Relaxed structures from a DFT study of the aqueous cleavage of the Si-O bond of SiH(SiH3)2-OH (a cluster model of silicon) by H3PO4; 3 further explicit waters

They can include metastable forms and fragments. Learned potentials proposed many of the starting structures.

The reactants' complex (17 H, 8 O, 1 P and 3 Si atoms, singlet), relaxed in B3LYP-D4 in a continuum of water:
29
pbc="F F F"
Si -1.534 -2.863 0.404
Si -1.231 -0.904 1.675
Si -0.042 -1.329 3.659
O -0.418 0.242 0.741
O -1.486 0.699 -1.657
P -0.607 0.245 -2.888
O 0.273 -0.974 -2.408
O 0.364 1.436 -3.233
O -1.442 -0.112 -4.051
O 1.904 -0.233 -0.464
O 1.804 2.35 -1.246
O 0.121 2.983 0.763
H -0.212 -3.41 0.002
H -2.33 -2.589 -0.821
H -2.243 -3.887 1.218
H -2.543 -0.279 1.983
H 0.139 -0.084 4.451
H -0.783 -2.321 4.483
H 1.299 -1.885 3.336
H 0.499 0.005 0.432
H -1.084 0.576 -0.747
H 0.95 -0.774 -1.693
H 0.919 1.815 -2.476
H 2.147 0.693 -0.712
H 2.706 -0.679 -0.15
H 1.217 2.707 -0.524
H 2.469 3.029 -1.435
H -0.198 2.061 0.882
H -0.658 3.484 0.474

The products' complex (17 H, 8 O, 1 P and 3 Si atoms, singlet), relaxed in B3LYP-D4 in a continuum of water:
29
pbc="F F F"
Si -3.738 -0.05 -0.79
Si -2.238 -1.607 -1.716
Si -1.958 -3.507 -0.359
O 2.735 1.802 1.741
O 0.192 -0.96 0.318
P 0.261 -0.114 -0.999
O -0.431 1.263 -0.73
O 1.617 -0.008 -1.597
O -0.729 -0.863 -1.96
O 3.844 0.12 -0.034
O 0.692 0.206 2.527
O 0.99 3.17 0.19
H -5.086 -0.677 -0.742
H -3.324 0.3 0.592
H -3.805 1.186 -1.61
H -2.656 -1.995 -3.084
H -3.062 -4.463 -0.642
H -0.66 -4.164 -0.663
H -2.002 -3.148 1.081
H 4.56 0.487 -0.574
H 0.387 -0.474 1.207
H 0.165 2.029 -0.378
H 1.471 3.636 -0.512
H 3.254 1.217 1.124
H 3.067 0.051 -0.644
H -0.053 0.768 2.794
H 3.374 2.204 2.349
H 1.442 0.829 2.344
H 1.689 2.763 0.766

An intermediate (17 H, 8 O, 1 P and 3 Si atoms, singlet), relaxed in B3LYP-D4 in a continuum of water:
29
pbc="F F F"
Si 1.344 0.502 -2.892
Si 0.211 -0.027 -0.911
Si -1.806 -1.214 -1.011
O -1.08 1.894 -1.64
O 3.063 -2.856 0.473
P 2.383 -1.445 0.708
O 2.059 -1.311 2.145
O 3.378 -0.333 0.163
O 1.201 -1.352 -0.278
O -0.534 -0.886 2.953
O -1.183 1.747 2.659
O -2.694 2.288 0.471
H 0.388 0.638 -4.021
H 2.323 -0.565 -3.233
H 2.081 1.784 -2.745
H 0.357 0.945 0.19
H -2.366 -1.356 0.362
H -1.538 -2.58 -1.536
H -2.823 -0.564 -1.875
H -1.64 1.78 -2.423
H 3.334 -3.049 -0.442
H 0.387 -1.062 2.647
H 4.14 -0.14 0.738
H -1.098 -1.435 2.387
H -1.607 2.001 3.492
H -2.176 2.057 1.286
H -0.952 0.789 2.767
H -1.712 2.082 -0.892
H -3.44 1.669 0.46
